Relaxed structures from a DFT study of these cases:
- butanethiol adsorbed on β-Si3N4(0001) with 6.0 Cl and 6.0 NH per nm²
- the reaction Cl* + BuSH → SBu* + HCl (BuSH = butanethiol) on β-Si3N4(0001) with 6.0 Cl and 6.0 NH per nm²

They can include metastable forms and reference structures, such as a clean host or a free molecule. Learned potentials proposed many of the starting structures, and made any amorphous part.

A slab (Cl9H27N60Si45), relaxed in r2SCAN+rVV10 with the first 60 atoms held:
141
Lattice="13.1581 0 0 -6.5791 11.3953 0 0 0 30" pbc="T T F"
H 10.907 0.976 6
H 6.859 1.361 6
H 1.971 1.461 6
H 4.328 4.775 6
H 0.28 5.159 6
H 8.55 5.26 6
H -2.251 8.573 6
H 6.859 8.958 6
H 1.971 9.058 6
H 4.546 1.866 6.36
H -0.657 2.727 6.36
H 9.268 3.005 6.359
H -2.033 5.664 6.36
H 5.922 6.525 6.36
H 2.69 6.803 6.359
H 4.546 9.463 6.36
H -0.657 10.323 6.36
H -3.89 10.602 6.359
N 8.772 0 7.197
Si 10.487 0.212 7.197
Si 7.731 1.378 7.197
Si 1.52 2.207 7.197
N -0.203 2.392 7.197
N 4.609 2.426 7.197
N 8.752 2.779 7.197
N 2.193 3.798 7.197
Si 3.908 4.011 7.197
Si 1.152 5.177 7.197
Si 8.099 6.006 7.197
N -1.97 6.225 7.197
N 6.376 6.19 7.197
N 2.173 6.577 7.197
N -4.386 7.597 7.197
Si -2.672 7.809 7.197
Si 7.731 8.975 7.197
Si 1.52 9.804 7.197
N -0.203 9.989 7.197
N 4.609 10.023 7.197
N -4.406 10.375 7.197
N 4.386 0 8.649
N 10.985 1.02 8.649
N 1.97 1.372 8.649
N 6.782 1.406 8.649
Si 5.059 1.591 8.649
Si -1.152 2.42 8.649
Si 9.251 3.586 8.649
N -2.193 3.798 8.649
N 4.406 4.818 8.649
N 0.203 5.205 8.649
N 8.549 5.171 8.649
Si -1.52 5.39 8.649
Si 5.427 6.218 8.649
Si 2.672 7.384 8.649
N 4.386 7.597 8.649
N -2.173 8.617 8.649
N 1.97 8.969 8.649
N 6.782 9.003 8.649
Si 5.059 9.188 8.649
Si -1.152 10.017 8.649
Si -3.908 11.183 8.649
N 8.772 0 10.105
Si 10.488 0.206 10.098
Si 7.736 1.384 10.098
Si 1.513 2.209 10.098
N -0.214 2.388 10.098
N 4.617 2.418 10.098
N 8.755 2.79 10.098
N 2.193 3.798 10.105
Si 3.909 4.004 10.098
Si 1.157 5.182 10.098
Si 8.092 6.008 10.098
N -1.962 6.217 10.098
N 6.365 6.187 10.098
N 2.176 6.588 10.098
N -4.386 7.597 10.105
Si -2.67 7.803 10.098
Si 7.735 8.981 10.098
Si 1.513 9.806 10.098
N -0.214 9.985 10.098
N 4.618 10.016 10.098
N -4.404 10.387 10.098
N 4.386 0 11.648
N 10.968 1.026 11.55
N 1.983 1.384 11.55
N 6.785 1.389 11.55
Si 5.069 1.587 11.557
Si -1.16 2.413 11.557
Si 9.248 3.596 11.558
N -2.193 3.798 11.648
N 4.389 4.824 11.55
N 0.206 5.188 11.55
N 8.562 5.182 11.55
Si -1.51 5.386 11.557
Si 5.419 6.211 11.557
Si 2.67 7.395 11.557
N 4.386 7.597 11.648
N -2.19 8.623 11.55
N 1.983 8.98 11.55
N 6.785 8.986 11.55
Si 5.069 9.184 11.557
Si -1.16 10.01 11.557
Si -3.909 11.193 11.557
N -0.141 2.392 12.922
N 4.578 2.48 12.922
N 8.721 2.725 12.922
N 6.438 6.19 12.922
N -2.001 6.279 12.922
N 2.141 6.523 12.922
N -0.141 9.988 12.922
N 4.578 10.077 12.922
N -4.437 10.321 12.922
Si 10.465 0.221 12.993
Si 7.734 1.356 12.993
Si 1.538 2.222 12.993
Si 3.886 4.019 12.993
Si 1.155 5.154 12.993
Si 8.117 6.02 12.993
Si -2.693 7.818 12.992
Si 7.735 8.953 12.993
Si 1.538 9.819 12.992
N 8.772 0 13.06
N 2.193 3.798 13.06
N -4.386 7.597 13.06
H 4.578 1.953 13.785
H -0.597 2.66 13.785
H 9.178 2.988 13.785
H -2.001 5.751 13.785
H 5.981 6.454 13.785
H 2.6 6.785 13.785
H 4.576 9.549 13.785
H -0.598 10.249 13.786
H -3.979 10.584 13.785
Cl 10.966 1.1 14.796
Cl 2.048 1.349 14.796
Cl 6.722 1.35 14.796
Cl 4.387 4.898 14.796
Cl 0.143 5.148 14.796
Cl 8.628 5.147 14.796
Cl -2.192 8.697 14.796
Cl 2.048 8.945 14.796
Cl 6.723 8.947 14.796

A slab (C4Cl8H36N60SSi45), relaxed in r2SCAN+rVV10 with the first 60 atoms held:
154
Lattice="13.1581 0 0 -6.5791 11.3953 0 0 0 30" pbc="T T F"
H 10.907 0.976 6
H 6.859 1.361 6
H 1.971 1.461 6
H 4.328 4.775 6
H 0.28 5.159 6
H 8.55 5.26 6
H -2.251 8.573 6
H 6.859 8.958 6
H 1.971 9.058 6
H 4.546 1.866 6.36
H -0.657 2.727 6.36
H 9.268 3.005 6.359
H -2.033 5.664 6.36
H 5.922 6.525 6.36
H 2.69 6.803 6.359
H 4.546 9.463 6.36
H -0.657 10.323 6.36
H -3.89 10.602 6.359
N 8.772 0 7.197
Si 10.487 0.212 7.197
Si 7.731 1.378 7.197
Si 1.52 2.207 7.197
N -0.203 2.392 7.197
N 4.609 2.426 7.197
N 8.752 2.779 7.197
N 2.193 3.798 7.197
Si 3.908 4.011 7.197
Si 1.152 5.177 7.197
Si 8.099 6.006 7.197
N -1.97 6.225 7.197
N 6.376 6.19 7.197
N 2.173 6.577 7.197
N -4.386 7.597 7.197
Si -2.672 7.809 7.197
Si 7.731 8.975 7.197
Si 1.52 9.804 7.197
N -0.203 9.989 7.197
N 4.609 10.023 7.197
N -4.406 10.375 7.197
N 4.386 0 8.649
N 10.985 1.02 8.649
N 1.97 1.372 8.649
N 6.782 1.406 8.649
Si 5.059 1.591 8.649
Si -1.152 2.42 8.649
Si 9.251 3.586 8.649
N -2.193 3.798 8.649
N 4.406 4.818 8.649
N 0.203 5.205 8.649
N 8.549 5.171 8.649
Si -1.52 5.39 8.649
Si 5.427 6.218 8.649
Si 2.672 7.384 8.649
N 4.386 7.597 8.649
N -2.173 8.617 8.649
N 1.97 8.969 8.649
N 6.782 9.003 8.649
Si 5.059 9.188 8.649
Si -1.152 10.017 8.649
Si -3.908 11.183 8.649
N 8.771 0.001 10.108
Si 10.488 0.206 10.098
Si 7.736 1.386 10.099
Si 1.513 2.208 10.099
N -0.214 2.388 10.097
N 4.616 2.418 10.098
N 8.758 2.789 10.096
N 2.193 3.797 10.107
Si 3.91 4.004 10.099
Si 1.157 5.181 10.098
Si 8.09 6.004 10.106
N -1.959 6.217 10.096
N 6.363 6.19 10.097
N 2.174 6.588 10.097
N -4.385 7.595 10.114
Si -2.669 7.8 10.099
Si 7.736 8.978 10.098
Si 1.512 9.806 10.098
N -0.216 9.985 10.098
N 4.619 10.017 10.097
N -4.403 10.385 10.096
N 0.207 5.188 11.549
N 6.786 8.981 11.55
N 4.386 -0.001 11.649
N 10.971 1.025 11.551
N 1.98 1.379 11.552
N 6.787 1.4 11.553
Si 5.068 1.588 11.558
Si -1.159 2.414 11.557
Si 9.25 3.6 11.555
N -2.192 3.8 11.648
N 4.388 4.826 11.551
N 8.552 5.176 11.555
Si -1.508 5.388 11.557
Si 5.419 6.216 11.557
Si 2.666 7.395 11.556
N 4.381 7.598 11.642
N -2.188 8.618 11.554
N 1.98 8.981 11.55
Si 5.069 9.181 11.554
Si -1.161 10.009 11.558
Si -3.91 11.189 11.557
N -0.142 2.393 12.923
N 4.574 2.481 12.922
N 8.734 2.725 12.925
N 6.434 6.212 12.918
N -1.993 6.277 12.924
N 2.14 6.523 12.922
N -0.138 9.997 12.919
N 4.572 10.072 12.918
N -4.432 10.303 12.916
Si 10.468 0.218 12.99
Si 7.736 1.361 12.995
Si 1.536 2.222 12.992
Si 3.882 4.02 12.99
Si 1.151 5.156 12.994
Si 8.113 5.979 13.037
Si -2.695 7.809 12.992
Si 7.736 8.934 12.99
Si 1.539 9.824 12.99
N 8.774 0.005 13.064
N 2.19 3.799 13.062
N 8.77 7.576 13.105
H -2.155 5.695 13.74
H 4.574 1.954 13.786
H -0.595 2.681 13.781
H 9.289 2.901 13.756
H 5.956 6.406 13.788
H 2.597 6.788 13.785
H 4.554 9.538 13.777
H -0.591 10.282 13.778
H -3.969 10.562 13.778
Cl 10.973 1.095 14.796
Cl 2.049 1.338 14.792
Cl 6.717 1.346 14.794
Cl 4.381 4.896 14.799
S 8.656 4.939 14.834
Cl 0.138 5.152 14.795
Cl -2.168 8.72 14.785
Cl 2.048 8.947 14.796
Cl 6.707 8.983 14.791
H 8.794 7.232 15.619
C 8.702 6.264 16.107
H 6.584 6.337 16.403
H 9.623 6.083 16.663
C 7.483 6.219 17.014
H 7.411 5.231 17.482
H 7.549 8.287 17.605
C 7.518 7.306 18.089
H -3.514 7.339 18.572
H 6.576 7.268 18.642
C 8.683 7.179 19.064
H 8.704 6.188 19.524
H -4.555 7.916 19.864

A slab (C4Cl8H36N60SSi45), relaxed in r2SCAN+rVV10 with the first 60 atoms held:
154
Lattice="13.1581 0 0 -6.5791 11.3953 0 0 0 30" pbc="T T F"
H 10.907 0.976 6
H 6.859 1.361 6
H 1.971 1.461 6
H 4.328 4.775 6
H 0.28 5.159 6
H 8.55 5.26 6
H -2.251 8.573 6
H 6.859 8.958 6
H 1.971 9.058 6
H 4.546 1.866 6.36
H -0.657 2.727 6.36
H 9.268 3.005 6.359
H -2.033 5.664 6.36
H 5.922 6.525 6.36
H 2.69 6.803 6.359
H 4.546 9.463 6.36
H -0.657 10.323 6.36
H -3.89 10.602 6.359
N 8.772 0 7.197
Si 10.487 0.212 7.197
Si 7.731 1.378 7.197
Si 1.52 2.207 7.197
N -0.203 2.392 7.197
N 4.609 2.426 7.197
N 8.752 2.779 7.197
N 2.193 3.798 7.197
Si 3.908 4.011 7.197
Si 1.152 5.177 7.197
Si 8.099 6.006 7.197
N -1.97 6.225 7.197
N 6.376 6.19 7.197
N 2.173 6.577 7.197
N -4.386 7.597 7.197
Si -2.672 7.809 7.197
Si 7.731 8.975 7.197
Si 1.52 9.804 7.197
N -0.203 9.989 7.197
N 4.609 10.023 7.197
N -4.406 10.375 7.197
N 4.386 0 8.649
N 10.985 1.02 8.649
N 1.97 1.372 8.649
N 6.782 1.406 8.649
Si 5.059 1.591 8.649
Si -1.152 2.42 8.649
Si 9.251 3.586 8.649
N -2.193 3.798 8.649
N 4.406 4.818 8.649
N 0.203 5.205 8.649
N 8.549 5.171 8.649
Si -1.52 5.39 8.649
Si 5.427 6.218 8.649
Si 2.672 7.384 8.649
N 4.386 7.597 8.649
N -2.173 8.617 8.649
N 1.97 8.969 8.649
N 6.782 9.003 8.649
Si 5.059 9.188 8.649
Si -1.152 10.017 8.649
Si -3.908 11.183 8.649
N 8.771 0.001 10.107
Si 10.489 0.206 10.098
Si 7.736 1.386 10.099
Si 1.513 2.208 10.099
N -0.214 2.389 10.097
N 4.617 2.418 10.098
N 8.757 2.789 10.096
N 2.194 3.797 10.107
Si 3.91 4.004 10.099
Si 1.157 5.181 10.098
Si 8.089 6.004 10.105
N -1.96 6.216 10.096
N 6.363 6.189 10.097
N 2.175 6.588 10.097
N -4.386 7.595 10.113
Si -2.669 7.8 10.098
Si 7.736 8.978 10.098
Si 1.511 9.807 10.098
N -0.216 9.987 10.098
N 4.618 10.016 10.097
N -4.403 10.385 10.097
N 0.208 5.189 11.549
N 4.386 0 11.65
N 10.972 1.024 11.551
N 1.98 1.38 11.552
N 6.787 1.401 11.554
Si 5.069 1.588 11.559
Si -1.159 2.414 11.557
Si 9.251 3.6 11.554
N -2.191 3.799 11.648
N 4.389 4.826 11.551
N 8.551 5.175 11.554
Si -1.508 5.387 11.557
Si 5.419 6.217 11.556
Si 2.667 7.395 11.556
N 4.38 7.599 11.641
N -2.188 8.617 11.552
N 1.979 8.981 11.551
N 6.786 8.982 11.551
Si 5.069 9.182 11.555
Si -1.161 10.008 11.558
Si -3.91 11.189 11.558
N -0.141 2.395 12.923
N 4.574 2.481 12.922
N 8.738 2.723 12.924
N 6.433 6.216 12.917
N -1.995 6.275 12.923
N 2.141 6.523 12.922
N -0.139 9.997 12.92
N 4.573 10.072 12.919
N -4.431 10.303 12.916
Si 10.468 0.217 12.991
Si 7.737 1.361 12.995
Si 1.537 2.222 12.993
Si 3.883 4.02 12.991
Si 1.152 5.156 12.995
Si 8.112 5.979 13.034
Si -2.696 7.807 12.989
Si 7.736 8.935 12.992
Si 1.538 9.823 12.991
N 8.774 0.004 13.064
N 2.191 3.799 13.065
N 8.77 7.576 13.103
H -2.163 5.694 13.739
H 4.572 1.953 13.786
H -0.594 2.684 13.781
H 9.298 2.892 13.753
H 5.955 6.414 13.786
H 2.6 6.788 13.785
H 4.557 9.538 13.778
H -0.591 10.286 13.778
H -3.968 10.563 13.778
Cl 10.974 1.096 14.796
Cl 2.05 1.338 14.792
Cl 6.717 1.346 14.794
Cl 4.386 4.898 14.8
S 8.652 4.938 14.829
Cl 0.137 5.153 14.795
Cl -2.172 8.714 14.783
Cl 2.047 8.947 14.796
Cl 6.711 8.985 14.796
H 8.781 7.216 15.652
C 8.611 6.248 16.116
H 7.607 6.243 16.548
H -2.503 6.089 16.749
C 9.657 5.941 17.178
H 9.588 4.886 17.459
H -4.206 8.692 17.47
H -2.482 8.5 17.782
C -3.477 8.298 18.182
C -3.67 6.806 18.427
H 8.494 6.626 18.852
H -3.585 8.863 19.109
H -2.951 6.467 19.178

A slab (C4Cl9H37N60SSi45), relaxed in r2SCAN+rVV10 with the first 60 atoms held:
156
Lattice="13.1581 0 0 -6.5791 11.3953 0 0 0 30" pbc="T T F"
H 10.907 0.976 6
H 6.859 1.361 6
H 1.971 1.461 6
H 4.328 4.775 6
H 0.28 5.159 6
H 8.55 5.26 6
H -2.251 8.573 6
H 6.859 8.958 6
H 1.971 9.058 6
H 4.546 1.866 6.36
H -0.657 2.727 6.36
H 9.269 3.005 6.359
H -2.033 5.664 6.36
H 5.922 6.525 6.36
H 2.689 6.803 6.359
H 4.546 9.463 6.36
H -0.657 10.323 6.36
H -3.89 10.602 6.359
N 8.772 0 7.197
Si 10.487 0.212 7.197
Si 7.731 1.379 7.197
Si 1.52 2.207 7.197
N -0.203 2.392 7.197
N 4.609 2.426 7.197
N 8.752 2.779 7.197
N 2.193 3.798 7.197
Si 3.908 4.011 7.197
Si 1.152 5.177 7.197
Si 8.099 6.006 7.197
N -1.97 6.225 7.197
N 6.376 6.191 7.197
N 2.173 6.577 7.197
N -4.386 7.597 7.197
Si -2.672 7.809 7.197
Si 7.731 8.975 7.197
Si 1.52 9.804 7.197
N -0.203 9.989 7.197
N 4.609 10.023 7.197
N -4.406 10.375 7.197
N 4.386 0 8.649
N 10.985 1.02 8.649
N 1.97 1.372 8.649
N 6.783 1.406 8.649
Si 5.059 1.591 8.649
Si -1.152 2.42 8.649
Si 9.251 3.586 8.649
N -2.193 3.799 8.649
N 4.406 4.818 8.649
N 0.203 5.205 8.649
N 8.549 5.171 8.649
Si -1.52 5.389 8.649
Si 5.427 6.218 8.649
Si 2.672 7.384 8.649
N 4.386 7.597 8.649
N -2.173 8.617 8.649
N 1.97 8.969 8.649
N 6.782 9.003 8.649
Si 5.059 9.188 8.649
Si -1.152 10.017 8.649
Si -3.908 11.183 8.649
N 8.772 0 10.105
Si 10.489 0.205 10.098
Si 7.736 1.383 10.097
Si 1.513 2.21 10.098
N -0.214 2.389 10.097
N 4.617 2.419 10.097
N 8.755 2.789 10.097
N 2.193 3.799 10.104
Si 3.91 4.004 10.099
Si 1.157 5.182 10.098
Si 8.091 6.008 10.095
N -1.963 6.217 10.097
N 6.365 6.188 10.098
N 2.177 6.588 10.098
N -4.386 7.597 10.104
Si -2.67 7.803 10.098
Si 7.736 8.981 10.098
Si 1.513 9.806 10.098
N -0.214 9.987 10.097
N 4.617 10.015 10.098
N -4.403 10.386 10.098
N 1.983 1.384 11.55
N 6.785 1.389 11.549
N 8.565 5.183 11.545
N -2.19 8.624 11.549
N 4.386 0 11.647
N 10.968 1.026 11.55
Si 5.068 1.588 11.557
Si -1.159 2.413 11.558
Si 9.25 3.596 11.556
N -2.193 3.798 11.649
N 4.39 4.824 11.551
N 0.207 5.187 11.55
Si -1.509 5.386 11.557
Si 5.419 6.21 11.559
Si 2.67 7.394 11.559
N 4.387 7.596 11.65
N 1.984 8.98 11.55
N 6.785 8.986 11.55
Si 5.069 9.184 11.558
Si -1.16 10.011 11.557
Si -3.909 11.194 11.557
N -0.141 2.39 12.922
N 4.578 2.479 12.921
N 8.719 2.725 12.921
N 6.441 6.187 12.923
N -1.998 6.282 12.92
N 2.141 6.523 12.924
N -0.141 9.988 12.922
N 4.58 10.078 12.924
N -4.439 10.324 12.922
Si 10.465 0.221 12.992
Si 7.734 1.355 12.99
Si 1.538 2.223 12.993
Si 3.887 4.02 12.996
Si 1.156 5.153 12.993
Si 8.12 6.025 12.982
Si -2.692 7.82 12.991
Si 7.735 8.954 12.992
Si 1.538 9.818 12.994
N 8.772 0 13.059
N 2.193 3.798 13.059
N -4.385 7.6 13.056
H 4.575 1.95 13.784
H -0.596 2.659 13.785
H 9.19 2.977 13.781
H -1.985 5.759 13.786
H 5.984 6.44 13.79
H 2.603 6.782 13.786
H 4.575 9.548 13.786
H -0.6 10.245 13.786
H -3.985 10.591 13.787
Cl 10.96 1.107 14.795
Cl 2.049 1.35 14.797
Cl 6.721 1.349 14.796
Cl 4.393 4.895 14.796
Cl 0.14 5.143 14.796
Cl 8.655 5.149 14.779
Cl -2.194 8.695 14.797
Cl 2.049 8.946 14.796
Cl 6.724 8.943 14.798
H 6.76 4.023 16.646
H 8.8 2.672 16.679
H 7.002 6.631 17.018
H 11.017 3.6 17.367
H 8.936 5.05 17.535
C 8.995 2.908 17.731
C 6.913 4.348 17.677
H 10.916 1.887 17.783
S 6.186 6.005 17.884
C 10.495 2.871 17.994
C 8.382 4.266 18.062
H 8.494 2.127 18.313
H 6.307 3.699 18.313
H 10.719 3.113 19.035
H 8.495 4.483 19.129
